Relaxed surfaces of Si6Hf3TaAs2 (P-1)

Miller indices refer to the conventional cell with roughly a = 5.1 Å, b = 5.1 Å, c = 15.4 Å, alpha = 85.6°, beta = 85.3°, gamma = 90.0°. A slab's termination, or an adsorbate's site, needn't be the most stable one. Unless it was free, the lattice is the bulk crystal's, which may come from another functional.

A (001) slab (4 As, 6 Hf, 12 Si and 2 Ta atoms), relaxed in r2SCAN:
24
Lattice="5.0867 0 0 0.0037 5.0886 0 0 0 28.5766" pbc="T T F"
As 4.451 0.635 7.576
As 1.909 3.179 7.576
Hf 4.453 3.179 8.443
Ta 1.908 0.636 8.637
Si 0.64 1.905 10.6
Si 3.177 1.906 10.597
Si 0.641 4.455 10.596
Si 3.181 4.454 10.598
Hf 4.451 0.636 12.723
Hf 1.909 3.18 12.723
Si 1.91 0.634 13.501
Si 4.451 3.182 13.517
Si 0.639 1.906 15.06
Si 3.181 4.454 15.076
Hf 3.181 1.908 15.854
Hf 0.639 4.453 15.854
Si 1.91 0.635 17.978
Si 4.449 0.633 17.98
Si 1.913 3.183 17.98
Si 4.451 3.183 17.976
Ta 3.183 4.453 19.939
Hf 0.637 1.909 20.133
As 3.181 1.91 21.001
As 0.639 4.453 21.001

A (001) slab with H added as an adsorbate (4 As, 1 H, 6 Hf, 12 Si and 2 Ta atoms), relaxed in r2SCAN with the first 16 atoms held:
25
Lattice="5.0867 0 0 0.0037 5.0886 0 0 0 28.5766" pbc="T T F"
As 4.451 0.635 6.326
As 1.909 3.179 6.326
Hf 4.453 3.179 7.193
Ta 1.908 0.636 7.387
Si 3.177 1.906 9.347
Si 0.641 4.455 9.346
Si 3.181 4.454 9.348
Si 0.64 1.905 9.35
Hf 4.451 0.636 11.473
Hf 1.909 3.18 11.473
Si 1.91 0.634 12.251
Si 4.451 3.182 12.267
Si 0.639 1.906 13.81
Si 3.181 4.454 13.826
Hf 3.181 1.908 14.604
Hf 0.639 4.453 14.604
Si 1.91 0.63 16.737
Si 4.45 0.63 16.733
Si 1.913 3.186 16.734
Si 4.451 3.187 16.732
Ta 3.186 4.452 18.707
Hf 0.635 1.909 18.853
As 3.178 1.909 19.758
As 0.637 4.454 19.836
H 3.162 1.909 21.265

A (001) slab with OH added as an adsorbate (4 As, 1 H, 6 Hf, 1 O, 12 Si and 2 Ta atoms), relaxed in r2SCAN with the first 16 atoms held:
26
Lattice="5.0867 0 0 0.0037 5.0886 0 0 0 28.5766" pbc="T T F"
As 4.451 0.635 6.326
As 1.909 3.179 6.326
Hf 4.453 3.179 7.193
Ta 1.908 0.636 7.387
Si 3.177 1.906 9.347
Si 0.641 4.455 9.346
Si 3.181 4.454 9.348
Si 0.64 1.905 9.35
Hf 4.451 0.636 11.473
Hf 1.909 3.18 11.473
Si 1.91 0.634 12.251
Si 4.451 3.182 12.267
Si 0.639 1.906 13.81
Si 3.181 4.454 13.826
Hf 3.181 1.908 14.604
Hf 0.639 4.453 14.604
Si 1.913 0.634 16.733
Si 4.446 0.634 16.732
Si 1.914 3.182 16.733
Si 4.448 3.183 16.731
Ta 3.183 4.454 18.712
Hf 0.634 1.905 18.839
As 0.642 4.447 19.706
As 3.178 1.911 19.845
O 0.601 4.533 21.519
H 1.14 3.816 21.88

A (001) slab with OH added as an adsorbate (4 As, 1 H, 6 Hf, 1 O, 12 Si and 2 Ta atoms), relaxed in r2SCAN with the first 16 atoms held:
26
Lattice="5.0867 0 0 0.0037 5.0886 0 0 0 28.5766" pbc="T T F"
As 4.451 0.635 6.326
As 1.909 3.179 6.326
Hf 4.453 3.179 7.193
Ta 1.908 0.636 7.387
Si 3.177 1.906 9.347
Si 0.641 4.455 9.346
Si 3.181 4.454 9.348
Si 0.64 1.905 9.35
Hf 4.451 0.636 11.473
Hf 1.909 3.18 11.473
Si 1.91 0.634 12.251
Si 4.451 3.182 12.267
Si 0.639 1.906 13.81
Si 3.181 4.454 13.826
Hf 3.181 1.908 14.604
Hf 0.639 4.453 14.604
Si 1.89 0.62 16.707
Si 4.467 3.189 16.747
Si 4.44 0.647 16.77
Si 1.941 3.16 16.754
Ta 3.136 4.474 18.708
Hf 0.753 1.861 18.876
As 0.485 4.43 19.881
O 2.534 1.068 19.988
As 3.915 2.773 20.514
H 2.232 0.677 20.822

A (001) slab with OH added as an adsorbate (4 As, 1 H, 6 Hf, 1 O, 12 Si and 2 Ta atoms), relaxed in r2SCAN with the first 16 atoms held:
26
Lattice="5.0867 0 0 0.0037 5.0886 0 0 0 28.5766" pbc="T T F"
As 4.451 0.635 6.326
As 1.909 3.179 6.326
Hf 4.453 3.179 7.193
Ta 1.908 0.636 7.387
Si 3.177 1.906 9.347
Si 0.641 4.455 9.346
Si 3.181 4.454 9.348
Si 0.64 1.905 9.35
Hf 4.451 0.636 11.473
Hf 1.909 3.18 11.473
Si 1.91 0.634 12.251
Si 4.451 3.182 12.267
Si 0.639 1.906 13.81
Si 3.181 4.454 13.826
Hf 3.181 1.908 14.604
Hf 0.639 4.453 14.604
Si 4.454 3.183 16.749
Si 1.906 0.636 16.754
Si 4.451 0.633 16.759
Si 1.908 3.182 16.756
Ta 3.181 4.459 18.77
Hf 0.634 1.906 18.91
As 3.18 1.912 19.724
As 0.637 4.446 19.797
O 3.171 4.358 20.817
H 3.221 0.064 21.364
